Relaxed structures from a DFT study of NHNH adsorbed on Mo(110)

They can include metastable forms and reference structures, such as a clean host or a free molecule. Learned potentials proposed many of the starting structures, and made any amorphous part.

A slab (H2Mo64N2), relaxed in rev-vdW-DF2 with the first 32 atoms held:
68
Lattice="10.9074 0 0 -3.6358 10.2836 0 0 0 22.5" pbc="T T F"
Mo 0 0 6
Mo 2.727 0 6
Mo 5.454 0 6
Mo 8.181 0 6
Mo -0.909 2.571 6
Mo 1.818 2.571 6
Mo 4.545 2.571 6
Mo 7.272 2.571 6
Mo -1.818 5.142 6
Mo 0.909 5.142 6
Mo 3.636 5.142 6
Mo 6.363 5.142 6
Mo -2.727 7.713 6
Mo 0 7.713 6
Mo 2.727 7.713 6
Mo 5.454 7.713 6
Mo 0.909 1.285 8.226
Mo 3.636 1.285 8.226
Mo 6.363 1.285 8.226
Mo 9.089 1.285 8.226
Mo 0 3.856 8.226
Mo 2.727 3.856 8.226
Mo 5.454 3.856 8.226
Mo 8.181 3.856 8.226
Mo -0.909 6.427 8.226
Mo 1.818 6.427 8.226
Mo 4.545 6.427 8.226
Mo 7.272 6.427 8.226
Mo -1.818 8.998 8.226
Mo 0.909 8.998 8.226
Mo 3.636 8.998 8.226
Mo 6.363 8.998 8.226
Mo 5.468 0.04 10.421
Mo 9.075 5.102 10.421
Mo 8.192 0 10.463
Mo -0.904 2.558 10.459
Mo 1.818 2.571 10.462
Mo 4.54 2.584 10.459
Mo 7.272 2.571 10.456
Mo 0.898 5.145 10.471
Mo 6.351 5.143 10.463
Mo 3.616 5.155 10.467
Mo -2.712 7.697 10.476
Mo 0 7.713 10.482
Mo 2.712 7.728 10.476
Mo 5.454 7.713 10.454
Mo -3.616 10.271 10.467
Mo -0.898 10.281 10.471
Mo 0.934 1.258 12.598
Mo 3.644 1.305 12.606
Mo 6.358 1.312 12.588
Mo 9.088 1.284 12.599
Mo -0.007 3.838 12.606
Mo 8.186 3.832 12.588
Mo 2.702 3.886 12.598
Mo 5.455 3.86 12.598
Mo -0.974 6.304 12.618
Mo 7.227 6.417 12.588
Mo 4.503 6.454 12.603
Mo 3.679 9.01 12.589
Mo 6.405 8.974 12.603
Mo 0.972 9.122 12.619
Mo 1.788 6.453 12.696
Mo -1.787 8.974 12.695
N -0.736 7.704 14.181
N 0.736 7.723 14.183
H -1.108 7.614 15.134
H 1.103 7.818 15.138

A slab (H2Mo64N2), relaxed in rev-vdW-DF2 with the first 32 atoms held:
68
Lattice="10.9074 0 0 -3.6358 10.2836 0 0 0 22.5" pbc="T T F"
Mo 0 0 6
Mo 2.727 0 6
Mo 5.454 0 6
Mo 8.181 0 6
Mo -0.909 2.571 6
Mo 1.818 2.571 6
Mo 4.545 2.571 6
Mo 7.272 2.571 6
Mo -1.818 5.142 6
Mo 0.909 5.142 6
Mo 3.636 5.142 6
Mo 6.363 5.142 6
Mo -2.727 7.713 6
Mo 0 7.713 6
Mo 2.727 7.713 6
Mo 5.454 7.713 6
Mo 0.909 1.285 8.226
Mo 3.636 1.285 8.226
Mo 6.363 1.285 8.226
Mo 9.089 1.285 8.226
Mo 0 3.856 8.226
Mo 2.727 3.856 8.226
Mo 5.454 3.856 8.226
Mo 8.181 3.856 8.226
Mo -0.909 6.427 8.226
Mo 1.818 6.427 8.226
Mo 4.545 6.427 8.226
Mo 7.272 6.427 8.226
Mo -1.818 8.998 8.226
Mo 0.909 8.998 8.226
Mo 3.636 8.998 8.226
Mo 6.363 8.998 8.226
Mo -0.876 2.598 10.421
Mo 2.694 7.686 10.421
Mo 2.727 0 10.462
Mo 8.181 0 10.482
Mo 10.902 0.009 10.47
Mo 1.832 2.571 10.459
Mo 4.564 2.556 10.467
Mo 7.291 2.562 10.476
Mo 0.909 5.142 10.456
Mo 3.64 5.131 10.463
Mo 6.363 5.142 10.453
Mo -1.822 5.152 10.463
Mo -0.014 7.713 10.459
Mo 5.434 7.722 10.476
Mo 8.162 7.728 10.467
Mo 1.824 10.274 10.47
Mo 0.924 1.299 12.607
Mo 3.672 1.271 12.598
Mo 9.185 1.387 12.618
Mo 5.492 3.824 12.603
Mo 0.026 3.86 12.588
Mo 2.729 3.858 12.599
Mo 8.176 3.902 12.588
Mo -0.911 6.426 12.599
Mo 1.792 6.423 12.588
Mo 4.549 6.382 12.588
Mo 7.233 6.459 12.603
Mo 3.54 8.897 12.618
Mo -1.854 9.012 12.598
Mo 0.894 8.985 12.607
Mo 6.397 1.265 12.695
Mo 6.329 9.018 12.695
N 7.945 0.697 14.181
N 4.78 9.586 14.181
H 7.903 1.072 15.136
H 4.822 9.211 15.136

A slab (H2Mo64N2), relaxed in rev-vdW-DF2 with the first 32 atoms held:
68
Lattice="10.9074 0 0 -3.6358 10.2836 0 0 0 22.5" pbc="T T F"
Mo 0 0 6
Mo 2.727 0 6
Mo 5.454 0 6
Mo 8.181 0 6
Mo -0.909 2.571 6
Mo 1.818 2.571 6
Mo 4.545 2.571 6
Mo 7.272 2.571 6
Mo -1.818 5.142 6
Mo 0.909 5.142 6
Mo 3.636 5.142 6
Mo 6.363 5.142 6
Mo -2.727 7.713 6
Mo 0 7.713 6
Mo 2.727 7.713 6
Mo 5.454 7.713 6
Mo 0.909 1.285 8.226
Mo 3.636 1.285 8.226
Mo 6.363 1.285 8.226
Mo 9.089 1.285 8.226
Mo 0 3.856 8.226
Mo 2.727 3.856 8.226
Mo 5.454 3.856 8.226
Mo 8.181 3.856 8.226
Mo -0.909 6.427 8.226
Mo 1.818 6.427 8.226
Mo 4.545 6.427 8.226
Mo 7.272 6.427 8.226
Mo -1.818 8.998 8.226
Mo 0.909 8.998 8.226
Mo 3.636 8.998 8.226
Mo 6.363 8.998 8.226
Mo 9.991 2.577 10.448
Mo 2.718 7.718 10.448
Mo 8.18 0.001 10.458
Mo 10.905 0.003 10.472
Mo 1.82 2.56 10.47
Mo 4.532 2.58 10.489
Mo 7.273 2.575 10.452
Mo -1.815 5.143 10.457
Mo 0.915 5.138 10.468
Mo 3.646 5.144 10.47
Mo 6.377 5.144 10.454
Mo -2.728 7.713 10.464
Mo 0 7.709 10.457
Mo 5.45 7.715 10.472
Mo -0.906 10.27 10.454
Mo 1.815 10.281 10.453
Mo 0.854 1.283 12.561
Mo 6.392 1.265 12.602
Mo 9.085 1.288 12.605
Mo -0.023 3.862 12.608
Mo 8.166 3.855 12.607
Mo -0.921 6.436 12.601
Mo 1.804 6.448 12.608
Mo 7.271 6.421 12.601
Mo 4.529 6.48 12.561
Mo -1.812 9.001 12.601
Mo 0.906 9.012 12.607
Mo 3.632 9.002 12.606
Mo 6.374 8.99 12.602
Mo 3.722 1.252 12.664
Mo 5.514 3.786 12.663
Mo 2.649 3.912 12.711
N 3.31 2.578 14.292
N 4.127 3.728 14.293
H 2.719 2.504 15.128
H 4.003 4.311 15.129
